Relaxed structures from a DFT study of a free-standing (111) film of 5 cation layers cut from polar orthorhombic (Pca21) ZrO2; polar axis c, with 1 × (O replaced by 2 F) on each face per 46 Å² cell

They can include metastable forms, forms that only their symmetry keeps from distorting, and reference structures, such as a clean host or a free molecule. Many lattices were held, and may come from another functional. Learned potentials proposed many of the starting structures, and made any amorphous part.

A film (4 F, 38 O and 20 Zr atoms), relaxed in r2SCAN+rVV10:
62
Lattice="7.1749 0 0 3.5716 6.3778 0 0 0 30" pbc="T T F"
F 6.544 4.718 6.984
F 4.564 6.344 7.934
O 8.884 5.835 8.086
O 3.502 2.485 8.208
O 6.962 2.414 8.504
Zr 7.144 4.616 8.8
Zr 5.187 1.376 8.872
Zr 1.765 1.655 8.906
Zr 3.341 4.842 9.107
O 3.309 0.227 9.557
O 8.89 3.693 9.592
O 5.235 4.34 9.599
O 6.637 0.222 10.063
O 4.753 1.968 10.818
O 1.606 1.527 10.925
O 7.195 4.588 11.235
O 3.385 4.474 11.456
Zr 3.471 0.43 11.707
Zr 5.384 3.705 11.771
Zr 8.825 3.416 11.909
Zr 7.161 0.308 12.029
O 5.368 5.81 12.528
O 6.964 2.304 12.561
O 8.777 6.355 12.644
O 2.986 2.09 12.943
O 5.124 3.575 13.842
O 8.379 4.007 13.825
O 7.186 0.202 14.212
O 3.384 0.107 14.717
Zr 7.038 2.483 14.729
Zr 8.917 5.733 14.823
Zr 3.529 2.288 14.946
Zr 5.23 5.434 14.906
O 5.382 1.479 15.49
O 1.574 2.001 15.62
O 3.346 4.297 15.562
O 6.559 4.091 15.935
O 4.754 6.008 16.822
O 8.725 5.611 16.88
O 3.581 2.186 17.173
O 6.941 2.106 17.731
Zr 3.435 4.477 17.69
Zr 5.206 1.087 17.9
Zr 1.739 1.363 17.885
Zr 7.14 4.296 17.925
O 8.951 3.492 18.364
O 6.867 6.268 18.55
O 5.162 3.931 18.622
O 10.21 6.106 18.942
O 4.667 1.589 19.79
O 1.614 1.329 19.943
O 7.181 4.214 20.157
Zr 3.399 0.035 20.697
Zr 5.308 3.366 20.668
O 3.329 3.954 20.742
Zr 10.57 6.355 20.912
Zr 8.707 3.131 21.154
O 6.731 1.982 21.445
O 5.244 5.461 21.401
O 8.726 5.848 21.497
F 3.031 1.586 22.028
F 8.493 3.435 23.016

A film (4 F, 38 O and 20 Zr atoms), relaxed in r2SCAN+rVV10:
62
Lattice="7.1749 0 0 3.5716 6.3778 0 0 0 29.9" pbc="T T F"
F 3.533 4.622 6.985
F 5.551 6.122 7.993
O 8.607 5.871 8.342
O 3.393 2.311 8.5
O 6.918 2.374 8.459
Zr 3.263 4.587 8.869
Zr 5.16 1.406 9.011
Zr 1.561 1.514 9.147
Zr 6.992 4.7 9.205
O 8.759 3.685 9.668
O 5.106 4.002 9.652
O 7.145 0.103 9.834
O 3.24 0.193 10.055
O 5.238 1.643 11.035
O 1.508 1.654 11.188
O 6.98 4.368 11.357
O 3.331 4.444 11.507
Zr 6.978 0.326 11.939
Zr 5.137 3.544 11.948
Zr 8.761 3.541 12.043
Zr 3.368 0.371 12.071
O 5.171 5.845 12.595
O 8.724 5.897 12.587
O 6.913 2.234 12.896
O 3.403 2.257 12.868
O 5.143 3.723 14.046
O 8.758 3.726 14.081
O 3.371 0.097 14.385
O 6.966 0.088 14.355
Zr 6.949 2.411 14.935
Zr 5.14 5.587 14.929
Zr 3.385 2.451 14.972
Zr 8.751 5.627 14.967
O 1.582 1.565 15.518
O 5.163 1.573 15.547
O 6.942 4.313 15.82
O 3.381 4.315 15.856
O 5.122 5.783 17.033
O 8.787 5.805 17.006
O 6.975 2.143 17.315
O 3.354 2.194 17.307
Zr 1.585 1.29 17.831
Zr 6.939 4.498 17.858
Zr 5.15 1.335 17.962
Zr 3.388 4.495 17.954
O 5.194 3.596 18.396
O 8.72 3.672 18.544
O 3.445 0.007 18.713
O 6.89 0.02 18.867
O 1.714 1.47 19.846
O 4.983 1.559 20.067
O 3.418 4.039 20.25
O 6.941 4.355 20.234
Zr 8.709 3.339 20.697
Zr 3.392 0.149 20.754
Zr 6.967 0.256 20.89
Zr 5.263 3.453 21.031
O 5.131 5.729 21.401
O 8.782 5.668 21.443
O 7.092 2.169 21.559
F 2.972 1.919 21.908
F 4.99 3.418 22.915
